Relaxed surfaces of RbBa4Nb13O22 (I4mm)

Miller indices refer to the conventional cell with roughly a = 4.2 Å, c = 63.1 Å. A slab's termination, or an adsorbate's site, needn't be the most stable one. Unless it was free, the lattice is the bulk crystal's, which may come from another functional.

A (118) slab (16 Ba, 52 Nb, 88 O and 4 Rb atoms), relaxed in r2SCAN with the first 65 atoms held:
160
Lattice="5.9051 0 0 2.9526 33.6692 0 0 0 26.9598" pbc="T T F"
Nb 1.476 1.493 11.464
Nb 4.429 1.493 11.464
Ba 2.953 5.824 11.51
O 5.905 5.884 11.532
O 2.953 14.368 11.557
Rb 5.905 14.469 11.595
O 4.429 19.396 11.864
O 7.381 19.396 11.864
Nb 2.953 23.794 11.935
O 4.429 28.163 11.995
O 7.381 28.163 11.995
Nb 5.905 32.646 12.098
O 1.476 3.453 12.198
O 4.429 3.453 12.198
Nb 5.905 7.726 12.222
O 1.476 11.948 12.227
O 4.429 11.948 12.227
O 5.905 17.035 12.556
Ba 2.953 17.083 12.574
Nb 4.429 21.388 12.61
Nb 7.381 21.388 12.61
Ba 5.905 25.744 12.665
O 2.953 25.761 12.672
Nb 4.429 30.118 12.727
Nb 7.381 30.118 12.727
O 5.905 0.906 12.821
O 5.905 9.568 12.912
Ba 2.953 9.672 12.951
Nb 5.905 18.947 13.272
O 4.429 23.367 13.352
O 7.381 23.367 13.352
Nb 2.953 27.726 13.408
Nb 2.953 2.821 13.538
O 4.429 32.127 13.48
O 7.381 32.127 13.48
O 1.476 7.198 13.601
O 4.429 7.198 13.601
Nb 5.905 11.618 13.68
O 2.953 20.861 13.989
O 5.905 29.678 14.139
Nb 1.476 0.458 14.229
Nb 4.429 0.458 14.229
O 2.953 4.849 14.297
Ba 5.905 4.788 14.275
O 5.905 13.332 14.322
Rb 2.953 13.433 14.36
O 4.429 18.36 14.629
O 7.381 18.36 14.629
Nb 5.905 22.758 14.7
O 4.429 27.128 14.76
O 7.381 27.128 14.76
Nb 2.953 31.61 14.863
O 1.476 2.417 14.963
O 4.429 2.417 14.963
Nb 2.953 6.69 14.987
O 1.476 10.912 14.992
O 4.429 10.912 14.992
O 2.953 15.999 15.321
Ba 5.905 16.047 15.339
Nb 4.429 20.352 15.375
Nb 7.381 20.352 15.375
Ba 2.953 24.708 15.43
O 5.905 24.725 15.437
Nb 4.429 29.082 15.492
Nb 7.381 29.082 15.492
O 5.905 1.345 7.954
Nb 2.953 4.876 8.175
O 1.474 9.178 8.339
O 4.431 9.177 8.339
Rb 2.953 15.664 8.486
O 2.954 22.86 8.532
Nb 5.905 13.741 8.62
Nb 1.463 2.629 8.746
Nb 4.442 2.629 8.746
Ba 5.905 7.072 8.705
O 5.905 15.558 8.703
O 5.905 31.74 8.695
O 2.953 6.827 8.829
O 4.422 20.407 9.216
O 7.388 20.409 9.219
Nb 2.952 8.848 9.326
O 4.418 29.269 9.343
O 7.392 29.269 9.343
Nb 5.905 0.046 9.475
O 1.504 4.584 9.475
O 4.402 4.584 9.475
O 1.487 12.991 9.471
O 4.418 12.991 9.471
Nb 5.905 24.886 9.552
Ba 5.905 18.257 9.748
Nb 4.359 22.329 9.746
Nb 7.452 22.331 9.744
O 5.905 26.791 9.651
Ba 2.952 27.22 9.781
Nb 4.509 31.144 9.908
Nb 7.301 31.144 9.908
O 2.953 1.94 9.997
O 2.954 17.976 9.98
Ba 5.905 10.579 10.105
O 2.953 10.588 10.322
Nb 2.953 19.886 10.399
O 4.396 24.4 10.593
O 7.414 24.401 10.592
Nb 5.905 28.829 10.598
Nb 5.905 3.88 10.75
O 4.423 33.169 10.744
O 7.387 33.169 10.744
O 1.433 8.177 10.948
O 4.472 8.177 10.948
Nb 2.953 12.591 10.993
O 5.906 21.895 11.216
O 2.953 30.716 11.392
O 5.905 33.533 15.571
O 2.938 8.468 15.668
Ba 5.89 8.805 15.694
Nb 2.963 17.933 16.044
O 4.443 22.332 16.13
O 7.367 22.328 16.134
Nb 5.905 26.667 16.188
O 4.435 31.071 16.218
O 7.376 31.072 16.218
Nb 5.907 1.717 16.357
O 1.468 6.199 16.404
O 4.412 6.231 16.475
Nb 2.947 10.729 16.498
O 5.901 19.764 16.753
O 2.953 28.609 16.947
Ba 2.955 3.275 17.148
O 2.947 12.49 17.118
Nb 4.347 33.078 17.05
Nb 7.463 33.079 17.05
O 5.917 3.784 17.307
O 7.369 17.306 17.324
O 4.407 17.273 17.444
Nb 5.923 5.651 17.514
Nb 2.964 21.679 17.539
O 4.395 25.965 17.477
O 7.417 25.965 17.478
Nb 5.906 30.505 17.486
O 1.479 1.294 17.624
O 4.429 1.295 17.624
O 1.592 9.912 17.563
O 4.269 9.897 17.573
Rb 5.898 12.099 17.894
Ba 2.871 15.028 17.995
Nb 4.389 19.393 18.168
Nb 7.41 19.383 18.183
Nb 4.441 27.937 18.207
Nb 7.37 27.936 18.207
Ba 5.914 23.36 18.268
O 2.951 23.674 18.335
O 2.953 32.496 18.272
Ba 2.868 7.973 18.385
Nb 5.993 16.899 18.644
O 4.436 21.222 18.816
O 7.382 21.208 18.811
Nb 2.954 25.638 18.753
O 6.111 6.576 19.045
O 5.906 29.208 19.012
O 6.757 15.522 19.575
